Relaxed surfaces of RbKTePdO5 (Pmmn)

Miller indices refer to the conventional cell with roughly a = 6.0 Å, b = 7.6 Å, c = 11.7 Å. A slab's termination, or an adsorbate's site, needn't be the most stable one. Unless it was free, the lattice is the bulk crystal's, which may come from another functional.

A (001) slab (4 K, 20 O, 4 Pd, 4 Rb and 4 Te atoms), relaxed in r2SCAN:
36
Lattice="5.9806 0 0 0 7.683 0 0 0 27.2696" pbc="T T F"
Rb 4.485 1.921 8.091
Rb 4.485 5.762 8.392
O 0.042 0.195 9.459
O 2.948 0.195 9.459
O 0.042 3.646 9.459
O 2.948 3.646 9.459
O 1.495 5.762 10.297
Te 1.495 0.001 10.715
Te 1.495 3.84 10.715
Pd 4.485 0.033 10.787
Pd 4.485 3.808 10.787
O 1.495 1.921 11.133
O 0.093 4.022 12.047
O 2.898 4.022 12.047
O 0.093 7.503 12.047
O 2.898 7.503 12.047
K 4.485 1.921 13.395
K 4.485 5.762 13.435
K 1.495 1.921 13.834
K 1.495 5.762 13.875
O 3.083 0.18 15.222
O 5.888 0.18 15.222
O 3.083 3.661 15.222
O 5.888 3.661 15.222
O 4.485 5.762 16.137
Pd 1.495 3.875 16.483
Pd 1.495 7.65 16.483
Te 4.485 3.843 16.555
Te 4.485 7.682 16.555
O 4.485 1.921 16.973
O 3.032 4.037 17.811
O 5.939 4.037 17.811
O 3.032 7.488 17.811
O 5.939 7.488 17.811
Rb 1.495 1.921 18.878
Rb 1.495 5.762 19.179

A (110) slab (12 K, 60 O, 12 Pd, 12 Rb and 12 Te atoms), relaxed in r2SCAN with the first 40 atoms held:
108
Lattice="9.7364 0 0 0 11.8507 0 0 0 30.0639" pbc="T T F"
Pd 0.27 3.038 12.669
Te 5.146 3.037 12.675
Te 0.278 8.814 12.675
Pd 5.138 8.812 12.669
O 4.134 4.337 13.69
O 9.002 7.513 13.69
O 8.906 1.738 13.805
O 4.038 10.113 13.805
Rb 1.792 0.395 13.854
O 4.414 1.738 13.903
O 6.66 3.439 13.854
K 1.792 5.699 13.854
K 6.66 6.151 13.854
O 1.792 8.411 13.854
O 9.282 10.113 13.903
Rb 6.66 11.456 13.854
O 9.186 4.337 14.018
O 4.318 7.513 14.018
Pd 3.314 3.038 15.039
Te 8.174 3.037 15.033
Te 3.306 8.814 15.033
Pd 8.182 8.812 15.039
O 7.164 1.738 16.044
O 2.296 10.113 16.044
Rb 4.823 0.241 16.214
O 9.691 2.647 16.214
O 2.207 4.337 16.165
K 4.823 5.634 16.214
K 9.691 6.217 16.214
O 7.075 7.513 16.165
O 4.823 9.203 16.214
Rb 9.691 11.61 16.214
O 7.439 4.337 16.263
O 2.571 7.513 16.263
O 2.483 1.738 16.384
O 7.351 10.113 16.384
Te 1.472 3.037 17.395
Pd 6.333 3.038 17.389
Pd 1.465 8.812 17.389
Te 6.34 8.814 17.395
Rb 8.788 0.923 8.037
Rb 3.919 10.927 8.037
K 0.713 5.474 8.226
K 5.581 6.377 8.226
O 6.015 3.912 8.434
O 1.147 7.938 8.434
Pd 4.391 2.78 8.608
Pd 9.26 9.071 8.608
O 5.818 1.374 8.684
O 0.95 10.476 8.684
O 2.85 1.619 9.118
O 0.456 3.076 9.118
O 5.325 8.775 9.118
O 7.718 10.232 9.118
O 3.021 4.228 9.151
O 7.889 7.623 9.151
Pd 6.26 2.792 10.036
Pd 1.392 9.058 10.036
Te 1.951 2.971 10.221
Te 6.819 8.88 10.221
Rb 8.663 0.085 11.285
K 8.575 5.797 11.284
K 3.707 6.054 11.284
Rb 3.795 11.765 11.285
O 1.138 1.713 11.447
O 3.645 2.756 11.447
O 5.972 4.283 11.433
O 1.104 7.568 11.433
O 8.513 9.095 11.447
O 6.006 10.138 11.447
O 1.3 4.316 11.483
O 6.168 7.534 11.483
O 6.154 1.679 11.725
O 1.286 10.171 11.725
O 0.474 4.33 18.448
O 5.342 7.521 18.448
O 3.008 3.429 18.494
O 7.877 8.421 18.494
Rb 7.809 0.284 18.633
O 5.36 1.784 18.624
K 7.854 5.722 18.593
K 2.986 6.129 18.593
O 0.492 10.067 18.624
Rb 2.94 11.567 18.633
O 0.749 1.74 18.652
O 5.617 10.111 18.652
O 5.583 4.275 18.78
O 0.715 7.575 18.78
Pd 9.448 3.031 19.755
Te 4.373 3.051 19.79
Pd 4.58 8.82 19.755
Te 9.241 8.8 19.79
O 3.626 1.598 20.65
O 8.494 10.253 20.65
O 3.829 4.48 20.822
O 8.697 7.371 20.822
O 8.395 4.375 20.97
K 1.043 5.754 20.957
K 5.911 6.097 20.957
O 3.527 7.476 20.97
O 8.583 1.71 21.14
O 3.714 10.141 21.14
Rb 1.048 0.119 21.243
Rb 5.916 11.731 21.243
O 5.998 2.837 21.579
O 1.13 9.014 21.579
Te 7.726 3.059 22.137
Te 2.858 8.791 22.137

A (011) slab (8 K, 40 O, 8 Pd, 8 Rb and 8 Te atoms), relaxed in r2SCAN with the first 30 atoms held:
72
Lattice="5.9806 0 0 0 14.1233 0 0 0 28.4503" pbc="T T F"
O 3.063 12.093 12.011
O 5.908 12.093 12.011
K 4.485 0.497 12.455
Rb 1.495 7.516 12.483
Pd 4.485 3.716 12.648
Pd 1.495 10.904 12.566
Te 4.485 10.906 12.572
K 1.495 0.063 12.736
Te 1.495 3.72 12.652
Rb 4.485 6.983 12.828
O 3.067 9.72 13.13
O 5.904 9.72 13.13
O 0.073 2.724 13.507
O 2.917 2.724 13.507
O 1.495 5.093 14.054
O 4.485 11.625 14.397
O 3.063 13.994 14.943
O 5.908 13.994 14.943
O 0.077 6.998 15.32
O 2.914 6.998 15.32
Rb 1.495 9.735 15.622
K 4.485 2.532 15.714
Pd 1.495 13.003 15.802
Te 4.485 12.998 15.798
Te 1.495 5.812 15.879
Pd 4.485 5.814 15.885
K 1.495 2.098 15.996
Rb 4.485 9.202 15.968
O 0.073 4.625 16.439
O 2.917 4.625 16.439
Rb 1.495 8.099 6.715
O 4.485 7.703 7.773
O 3.015 9.955 8.612
O 5.956 9.955 8.612
O 0.077 2.748 8.673
O 2.913 2.748 8.673
Pd 4.485 1.543 9.109
K 4.485 12.232 9.142
Rb 4.485 5.256 9.328
Te 4.485 8.818 9.268
Te 1.495 1.732 9.433
Pd 1.495 8.926 9.518
O 0.12 0.361 9.555
O 2.871 0.361 9.555
K 1.495 11.947 9.728
O 3.086 7.87 10.231
O 5.884 7.87 10.231
O 4.485 10.235 10.785
O 1.495 2.182 11.246
O 0.072 4.628 11.746
O 2.918 4.628 11.746
O 3.062 12.09 16.704
O 5.909 12.09 16.704
O 4.485 0.413 17.205
O 1.495 6.483 17.666
O 0.096 8.849 18.219
O 2.894 8.849 18.219
K 4.485 4.771 18.722
O 3.11 2.234 18.895
O 5.861 2.234 18.895
Pd 4.485 7.792 18.933
Te 4.485 0.863 19.017
Rb 1.495 11.462 19.122
Te 1.495 7.9 19.182
Pd 1.495 1.052 19.342
K 1.495 4.486 19.308
O 0.025 6.763 19.839
O 2.965 6.763 19.839
O 3.068 13.971 19.777
O 5.903 13.971 19.777
O 1.495 9.016 20.677
Rb 4.485 8.619 21.735

A (021) slab (12 K, 60 O, 12 Pd, 12 Rb and 12 Te atoms), relaxed in r2SCAN with the first 40 atoms held:
108
Lattice="5.9806 0 0 0 24.9155 0 0 0 26.7235" pbc="T T F"
K 4.485 8.876 11.445
K 4.485 21.271 11.465
K 1.495 8.383 11.604
K 1.495 20.778 11.625
O 0.077 13.119 11.901
O 2.914 13.119 11.901
O 0.077 0.771 12.24
O 2.914 0.771 12.24
O 4.485 18.691 12.301
O 4.485 5.48 12.545
Te 1.495 11.938 12.469
Pd 4.485 11.934 12.464
Te 1.495 24.396 12.473
Pd 4.485 24.397 12.479
O 0.073 23.105 12.707
O 2.917 23.105 12.707
O 0.073 10.754 13.037
O 2.917 10.754 13.037
Rb 1.495 3.337 13.24
Rb 1.495 15.648 13.288
Rb 4.485 2.733 13.436
Rb 4.485 15.044 13.483
O 3.063 7.626 13.686
O 5.908 7.626 13.686
O 3.063 20.191 14.017
O 5.908 20.191 14.017
O 1.495 12.901 14.178
Pd 1.495 18.899 14.245
Pd 1.495 6.446 14.259
Te 4.485 6.443 14.254
Te 4.485 18.9 14.251
O 1.495 24.605 14.422
O 3.067 17.61 14.483
O 5.904 17.61 14.483
O 3.067 5.262 14.823
O 5.904 5.262 14.823
K 4.485 9.998 15.119
K 4.485 22.518 15.099
K 1.495 9.505 15.279
K 1.495 22.025 15.259
K 1.495 20.085 8.172
O 0.1 0.135 8.274
O 2.89 0.135 8.274
K 1.495 7.422 8.269
Pd 4.485 23.758 8.301
O 0.118 22.501 8.371
O 2.873 22.501 8.371
Rb 1.495 3.125 8.471
O 0.116 9.826 8.502
O 2.874 9.826 8.502
Pd 4.485 11.087 8.472
O 0.101 12.375 8.473
O 2.89 12.375 8.473
Rb 1.495 15.59 8.606
O 4.485 4.824 8.693
Te 1.495 23.803 8.681
Te 1.495 11.121 8.84
O 4.485 16.968 8.79
Rb 4.485 14.259 9.917
Rb 4.485 1.752 10.012
O 3.037 19.076 10.109
O 5.934 19.076 10.109
O 3.06 6.642 10.404
O 5.911 6.642 10.404
Te 4.485 5.294 10.49
Te 4.485 17.785 10.466
O 1.495 23.75 10.537
Pd 1.495 5.361 10.701
O 1.495 10.905 10.705
Pd 1.495 17.865 10.675
O 3.017 4.037 10.884
O 5.954 4.037 10.884
O 3.045 16.624 11.117
O 5.926 16.624 11.117
O 0.055 1.757 15.607
O 2.935 1.757 15.607
O 0.026 14.343 15.84
O 2.964 14.343 15.84
Pd 4.485 0.516 16.049
O 4.485 7.476 16.019
Pd 4.485 13.019 16.022
Te 1.495 13.086 16.234
O 4.485 19.546 16.186
Te 1.495 0.596 16.257
O 0.069 11.738 16.319
O 2.921 11.738 16.319
O 0.047 24.221 16.614
O 2.943 24.221 16.614
Rb 1.495 16.629 16.711
Rb 1.495 4.121 16.806
O 1.495 1.413 17.934
Te 4.485 7.26 17.884
O 1.495 13.557 18.03
Te 4.485 19.493 18.042
Rb 4.485 2.79 18.117
O 3.106 8.555 18.221
O 5.865 8.555 18.221
O 3.091 6.006 18.251
O 5.88 6.006 18.251
Pd 1.495 7.294 18.252
Rb 4.485 15.256 18.253
O 3.09 18.246 18.45
O 5.881 18.246 18.45
Pd 1.495 19.538 18.423
O 3.108 20.796 18.352
O 5.863 20.796 18.352
K 4.485 10.959 18.455
K 4.485 23.212 18.551

A (111) slab (12 K, 60 O, 12 Pd, 12 Rb and 12 Te atoms), relaxed in r2SCAN with the first 40 atoms held:
108
Lattice="9.7364 0 0 3.6736 12.7558 0 0 0 28.9345" pbc="T T F"
O 1.15 3.312 12.156
O 2.986 9.84 12.216
O 8.358 4.22 12.334
O 10.197 10.735 12.395
O 3.677 4.094 12.65
O 5.513 10.614 12.701
Rb 6.018 5.548 13.046
Te 2.667 2.513 13.109
Pd 7.527 2.514 13.103
K 7.855 11.939 13.052
Rb 10.886 5.995 13.224
Te 4.501 9.03 13.162
Pd 9.376 9.029 13.168
K 12.723 12.36 13.219
O 1.655 0.93 13.57
O 3.49 7.449 13.62
O 6.707 0.808 13.876
O 8.546 7.323 13.936
O 4.181 1.703 14.055
O 6.018 8.231 14.115
O 6.427 3.302 14.639
O 1.935 3.266 14.73
O 8.27 9.819 14.695
O 3.766 9.783 14.786
Rb 9.049 4.532 15.182
K 10.886 11.005 15.22
Pd 0.835 1.638 15.304
Te 5.695 1.641 15.299
Pd 2.659 8.16 15.351
Te 7.535 8.156 15.356
K 6.018 11.548 15.436
Rb 4.181 5.265 15.474
O 9.465 0.014 15.87
O 11.295 6.531 15.925
O 6.803 6.495 16.016
O 8.634 12.734 15.961
O 7.212 1.566 16.54
O 9.049 8.094 16.6
O 4.685 2.474 16.719
O 6.523 8.989 16.78
O 2.564 5.689 8.181
Rb 9.919 7.214 8.178
Rb 4.982 7.613 8.257
O 4.481 12.185 8.41
K 8.124 0.809 8.469
O 7.289 5.962 8.463
O 9.186 12.43 8.606
K 3.169 1.17 8.654
Te 6.46 4.29 8.717
Te 8.305 10.777 8.779
Pd 1.65 4.273 8.918
Pd 3.565 10.738 9.068
O 5.243 2.647 9.304
O 6.998 9.187 9.272
O 0.744 2.565 9.557
O 7.917 3.343 9.562
O 12.308 9.048 9.614
O 9.699 9.773 9.673
O 5.515 4.994 10.247
O 10.091 5.044 10.24
O 7.325 11.495 10.291
O 11.908 11.526 10.293
Rb 3.134 6.504 10.816
K 1.261 0.146 10.942
Pd 4.424 3.4 10.876
Te 9.389 3.359 10.935
Rb 7.93 7.084 10.937
Pd 6.208 9.918 10.889
K 6.063 0.616 11.013
Te 11.219 9.846 10.996
O 3.376 1.753 11.484
O 5.196 8.271 11.531
O 8.634 1.712 11.581
O 10.495 8.211 11.671
O 9.754 2.362 17.024
O 11.6 8.865 17.088
Pd 3.935 0.771 17.525
Te 8.722 0.813 17.456
Te 10.548 7.319 17.507
Pd 5.769 7.277 17.58
Rb 2.309 3.772 17.675
K 4.182 10.148 17.653
Rb 7.006 3.986 18.038
O 9.536 5.726 17.999
O 11.394 11.973 17.95
K 8.799 10.347 18.074
O 4.928 5.633 18.317
O 6.779 11.889 18.276
O 0.466 0.02 18.506
O 2.268 6.512 18.591
O 2.912 1.49 19.04
O 8.018 1.508 19.113
O 4.722 7.987 19.078
O 9.832 8.017 19.154
Te 3.781 6.367 19.708
Pd 8.807 6.389 19.731
Te 5.629 12.634 19.661
Pd 10.679 12.625 19.687
O 5.199 10.948 20.245
O 3.398 4.674 20.315
K 11.777 9.459 20.39
Rb 9.977 3.13 20.55
O 9.77 11.283 20.5
O 7.885 5.066 20.566
O 1.699 0.816 21.224
Rb 4.267 2.354 21.242
O 3.494 7.327 21.253
K 5.859 8.788 21.262

A (010) slab (8 K, 40 O, 8 Pd, 8 Rb and 8 Te atoms), relaxed in r2SCAN with the first 30 atoms held:
72
Lattice="5.9806 0 0 0 11.8507 0 0 0 31.2661" pbc="T T F"
O 3.067 1.738 13.534
O 5.904 1.738 13.534
O 0.073 7.513 13.539
O 2.917 7.513 13.539
Pd 1.495 3.038 13.704
Te 4.485 3.037 13.711
Te 1.495 8.814 13.714
Pd 4.485 8.812 13.72
O 3.063 4.337 13.886
O 5.908 4.337 13.886
O 0.077 10.113 13.891
O 2.914 10.113 13.891
Rb 1.495 0.395 15.633
O 4.485 2.647 15.633
K 1.495 5.699 15.633
K 4.485 6.217 15.633
O 1.495 8.411 15.633
Rb 4.485 11.61 15.633
O 3.063 4.337 17.38
O 5.908 4.337 17.38
O 0.077 10.113 17.375
O 2.914 10.113 17.375
Pd 4.485 8.812 17.546
Pd 1.495 3.038 17.562
Te 4.485 3.037 17.556
Te 1.495 8.814 17.552
O 3.067 1.738 17.732
O 5.904 1.738 17.732
O 0.073 7.513 17.727
O 2.917 7.513 17.727
Rb 1.495 0.704 7.947
O 4.485 2.865 7.971
K 4.485 5.572 7.988
O 0.113 10.019 9.297
O 2.877 10.019 9.297
Pd 4.485 8.776 9.509
Te 4.485 2.987 9.818
O 0.086 7.517 9.768
O 2.904 7.517 9.768
O 3.062 4.346 9.858
O 5.909 4.346 9.858
Te 1.495 8.821 9.885
Pd 1.495 3.055 9.993
O 3.039 1.714 10.109
O 5.932 1.714 10.109
Rb 4.485 11.502 11.451
K 4.485 6.03 11.697
O 1.495 9.268 11.696
O 4.485 3.376 11.837
K 1.495 5.514 11.755
Rb 1.495 0.333 11.888
O 1.495 9.183 19.427
Rb 4.485 11.375 19.386
K 1.495 5.806 19.503
K 4.485 6.279 19.52
O 4.485 3.481 19.568
Rb 1.495 0.197 19.752
O 0.106 7.513 21.188
O 2.884 7.513 21.188
Pd 4.485 8.785 21.295
Te 4.485 3.051 21.386
O 0.02 10.146 21.394
O 2.971 10.146 21.394
Te 1.495 8.87 21.465
O 3.118 1.72 21.58
O 5.853 1.72 21.58
Pd 1.495 2.957 21.762
O 3.069 4.235 21.915
O 5.902 4.235 21.915
K 1.495 6.164 23.197
O 1.495 8.737 23.308
Rb 4.485 11.179 23.397

A (131) slab (20 K, 100 O, 20 Pd, 20 Rb and 20 Te atoms), relaxed in r2SCAN with the first 60 atoms held:
180
Lattice="13.2743 0 0 5.1908 17.765 0 0 0 27.461" pbc="T T F"
O 5.327 2.12 11.916
O 12.097 2.182 11.95
O 7.647 3.331 12.106
O 1.145 3.387 12.138
O 14.081 16.147 12.06
O 7.588 16.212 12.092
O 3.674 11.936 12.368
O 10.443 12.002 12.395
Rb 6.997 8.242 12.529
K 13.647 8.248 12.532
Te 5.848 3.869 12.56
Te 12.617 3.928 12.592
Pd 15.079 12.747 12.568
Pd 8.577 12.815 12.584
K 10.009 17.314 12.62
Rb 16.659 17.32 12.623
O 6.708 13.626 12.783
O 13.213 13.56 12.757
O 4.046 4.409 13.014
O 10.818 4.465 13.046
O 2.794 9.349 13.06
O 9.575 9.415 13.092
O 6.368 5.615 13.202
O 13.138 5.677 13.236
O 9.03 14.526 13.606
O 15.532 14.466 13.582
K 3.009 1.746 13.674
Rb 9.554 1.704 13.654
Pd 4.499 6.278 13.709
Te 7.228 15.219 13.743
Te 13.733 15.157 13.718
Pd 11.271 6.333 13.752
Rb 6.217 10.907 13.807
K 12.762 10.865 13.787
O 11.931 15.849 13.855
O 5.429 15.909 13.879
O 2.633 6.934 14.225
O 9.402 6.996 14.259
O 6.196 3.196 14.369
O 12.977 3.261 14.401
O 4.952 8.145 14.415
O 11.725 8.201 14.447
O 7.749 16.816 14.704
O 14.254 16.75 14.678
Rb 4.302 13.056 14.838
K 10.952 13.062 14.841
K 2.124 4.363 14.929
Rb 8.774 4.369 14.932
Te 3.153 8.683 14.869
Te 9.923 8.742 14.901
Pd 5.882 17.629 14.893
Pd 12.384 17.561 14.877
O 5.327 0.609 15.066
O 12.097 0.675 15.093
O 14.626 9.223 15.323
O 8.124 9.279 15.355
O 6.881 14.229 15.401
O 13.374 14.163 15.369
O 3.674 10.429 15.511
O 10.443 10.491 15.545
Rb 9.616 5.567 6.937
O 11.899 4.418 7.876
Te 9.851 12.229 8.027
O 16.53 14.617 8.116
Rb 17.793 17.024 8.094
K 2.134 7.277 8.22
O 8.016 12.546 8.219
O 13.929 13.138 8.205
K 10.949 16.576 8.219
Rb 5.236 12.917 8.323
O 5.581 3.602 8.423
O 10.307 13.968 8.512
O 1.942 0.068 8.618
O 8.005 0.35 8.711
K 14.637 10.717 8.749
Pd 14.812 14.648 8.688
O 7.786 5.119 8.761
O 4.348 6.207 8.806
Pd 6.887 2.007 8.877
O 14.377 5.093 8.989
O 10.916 6.561 9.046
Pd 8.383 14.521 9.105
K 2.956 2.685 9.24
Te 6.005 5.305 9.2
Te 12.592 5.534 9.175
Rb 6.963 9.905 9.352
Rb 10.677 2.33 9.498
O 13.014 15.35 9.527
O 10.357 11.41 9.615
O 6.598 15.222 9.599
O 15.356 16.514 9.6
O 3.658 11.201 9.718
O 13.154 7.313 9.815
O 6.427 7.069 9.947
O 8.995 16.213 9.895
Pd 4.585 7.852 10.127
Pd 11.357 8.168 10.087
Te 7.222 16.978 10.266
Te 13.658 16.968 10.299
O 2.717 8.686 10.367
O 9.458 8.901 10.39
K 12.699 12.505 10.458
O 12.091 4.603 10.736
O 5.384 4.643 10.836
O 5.41 17.451 10.785
O 11.869 17.418 10.89
O 2.543 0.879 11.147
O 9.009 0.871 11.114
Rb 9.118 5.854 11.204
O 4.995 9.443 11.33
O 11.755 9.821 11.277
Te 3.261 10.333 11.341
Rb 4.388 14.448 11.266
Pd 7.144 1.523 11.408
K 2.368 5.732 11.383
K 10.839 14.731 11.397
Pd 0.675 1.521 11.493
Te 9.945 10.384 11.485
O 14.696 11.044 11.47
O 8.173 11.124 11.516
O 7.598 1.486 15.945
O 1.075 1.567 15.991
Te 5.825 2.227 15.976
Pd 15.095 11.089 15.968
Te 12.509 2.277 16.12
O 10.776 3.168 16.131
K 13.403 6.879 16.078
Pd 8.627 11.088 16.053
K 10.122 15.644 16.064
O 4.015 2.79 16.184
Rb 16.573 15.928 16.195
Rb 6.652 6.757 16.257
O 6.762 11.74 16.347
O 13.227 11.731 16.314
O 10.386 7.968 16.625
O 9.093 12.958 16.571
O 3.68 8.008 16.725
O 15.551 12.925 16.676
K 3.072 0.106 17.003
O 6.313 3.709 17.071
O 13.054 3.924 17.094
Te 7.304 13.408 17.162
Te 13.739 13.397 17.195
Pd 11.185 4.759 17.334
Pd 4.413 4.442 17.374
O 9.344 5.541 17.514
O 2.616 5.297 17.646
O 11.967 14.163 17.566
O 12.113 1.409 17.743
O 5.413 1.201 17.846
O 5.605 13.862 17.861
O 7.948 15.026 17.934
O 14.363 15.153 17.862
Rb 5.094 10.281 17.963
Rb 8.808 2.705 18.109
K 12.814 9.926 18.221
Te 3.179 7.077 18.286
Te 9.765 7.306 18.261
O 4.854 6.049 18.415
Pd 12.578 15.855 18.356
O 14.667 7.517 18.472
Pd 8.884 10.604 18.584
K 1.134 1.894 18.712
O 11.422 6.404 18.655
O 7.984 7.491 18.7
O 7.766 12.261 18.75
O 13.829 12.543 18.843
Pd 6.15 15.728 18.773
O 10.654 16.408 18.949
O 10.19 9.008 19.038
Rb 15.726 17.458 19.138
O 7.754 0.065 19.242
K 13.636 5.334 19.241
K 10.013 13.8 19.242
O 17.706 15.759 19.345
O 7.033 17.238 19.256
Te 5.919 0.382 19.434
Rb 16.443 13.352 19.367
O 3.871 8.192 19.585
Rb 6.154 7.044 20.524

A (211) slab (16 K, 80 O, 16 Pd, 16 Rb and 16 Te atoms), relaxed in r2SCAN with the first 58 atoms held:
144
Lattice="14.1233 0 0 -5.7642 14.213 0 0 0 26.6063" pbc="T T F"
Rb -0.843 2.823 11.324
Pd 2.545 2.899 11.289
Te 9.484 2.977 11.252
K -3.682 9.904 11.335
Te 6.727 10.01 11.286
Pd -0.464 10.08 11.254
O -1.361 5.994 11.417
O -4.309 12.76 11.578
O 2.818 13.165 11.556
O 5.635 5.715 11.711
O 8.103 1.715 11.838
O 6.021 8.351 12.056
O 8.488 4.351 12.183
O 5.541 11.114 12.338
O -1.455 11.519 12.315
O 1.361 4.072 12.477
Te 7.397 0.056 12.607
K 3.682 0.162 12.558
Te 4.639 7.089 12.641
Pd -2.545 7.168 12.605
Rb 0.843 7.243 12.57
Pd -5.3 14.199 12.64
K 8.296 7.013 12.677
Rb 5.556 14.036 12.715
O 7.914 10.1 12.812
O 10.478 2.799 12.899
O 3.734 3.055 12.945
O 0.535 9.97 13.038
O 3.266 5.818 13.231
O 0.913 12.613 13.375
O 3.645 8.461 13.568
O 6.21 1.162 13.662
O -0.535 1.419 13.708
O 10.389 8.33 13.794
Rb -1.376 4.395 13.891
K -4.117 11.418 13.93
K 6.262 4.056 14.048
Te 2.547 4.162 13.999
Pd 9.48 4.232 13.967
Rb 3.336 11.188 14.036
Te -0.459 11.342 13.965
Pd 6.725 11.263 14.001
O 8.583 0.146 14.129
O 5.635 6.912 14.291
O -1.361 7.317 14.268
O -4.309 14.08 14.424
O -1.841 10.08 14.55
O 1.841 2.503 14.769
O -1.455 12.716 14.895
O 8.488 5.671 15.028
O 1.361 5.266 15.051
O 5.541 12.437 15.19
Pd 7.399 1.319 15.318
Rb 10.787 1.395 15.283
Te -2.547 8.42 15.32
K 7.862 8.527 15.271
Te 0.459 1.241 15.354
Pd 4.643 8.351 15.352
O 0.592 9.264 7.17
Rb 3.387 9.878 7.436
K 6.19 2.776 7.842
Rb 11.047 3.212 7.823
O 7.013 0.426 8.431
O 4.443 7.492 8.372
O -1.7 7.646 8.374
K 9.791 8.945 8.385
O 7.977 13.357 8.359
O 10.345 5.966 8.483
Te -0.442 8.931 8.602
Te 2.377 1.661 8.65
O 2.769 12.069 8.824
O 5.82 4.955 8.876
O -1.204 4.912 8.974
Pd 6.08 8.28 9.013
Pd 8.662 1.164 9.154
O -4.134 11.502 9.253
Rb 5.39 13.052 9.307
O 2.075 0.033 9.443
O -1.384 10.323 9.393
O 1.319 2.869 9.609
O 8.45 3.174 9.589
Rb 1.388 5.683 9.612
O 3.825 2.045 9.792
K 8.089 5.826 9.805
Pd 4.788 6.194 9.806
O 5.437 10.006 9.82
K -1.603 12.815 9.789
Pd 1.715 13.265 9.773
Te 11.583 5.832 9.85
Te 8.849 12.826 9.876
O 0.61 8.647 10.117
O 7.759 8.842 10.133
O 10.353 1.57 10.264
O 7.443 11.615 10.487
O 10.846 4.205 10.585
O 13.675 0.057 10.9
O 10.545 7.141 10.886
Rb 2.964 10.151 11.009
O 6.179 0.009 11.137
K 5.899 3.059 11.074
O 3.602 7.349 11.066
K 4.044 1.159 15.532
O 3.765 4.209 15.469
O 0.578 11.082 15.541
Rb 1.216 8.28 15.597
O 10.392 4.161 15.706
O 7.758 11.29 15.72
O 13.221 0.012 16.021
O 10.86 6.816 16.119
O -0.409 2.648 16.342
O -3.579 9.589 16.474
O 3.57 9.784 16.49
Te 9.454 5.605 16.731
O 6.119 2.173 16.815
Pd 2.464 5.166 16.833
K 5.782 5.616 16.817
O -1.257 8.425 16.787
Pd -0.609 12.237 16.801
K -3.909 12.605 16.802
Te 6.719 12.599 16.756
O 1.494 1.044 17.017
O 8.625 1.349 16.997
Rb 2.791 12.748 16.995
O 7.869 4.185 17.163
O 5.564 8.108 17.214
Rb -1.211 5.379 17.3
O 8.314 6.929 17.354
Pd 1.282 3.054 17.452
Pd -1.9 10.151 17.593
O 5.384 13.518 17.633
O -1.64 13.476 17.73
O 1.411 6.362 17.782
Te 7.566 2.557 17.956
Te 4.622 9.5 18.005
O 7.957 12.464 18.124
O 2.931 3.792 18.176
O 10.326 5.073 18.247
K 8.512 9.486 18.222
O 5.88 10.784 18.232
O -0.263 10.939 18.234
Rb 13.02 1.006 18.784
K 3.754 1.442 18.764
Rb 0.793 8.553 19.17
O 3.588 9.166 19.436
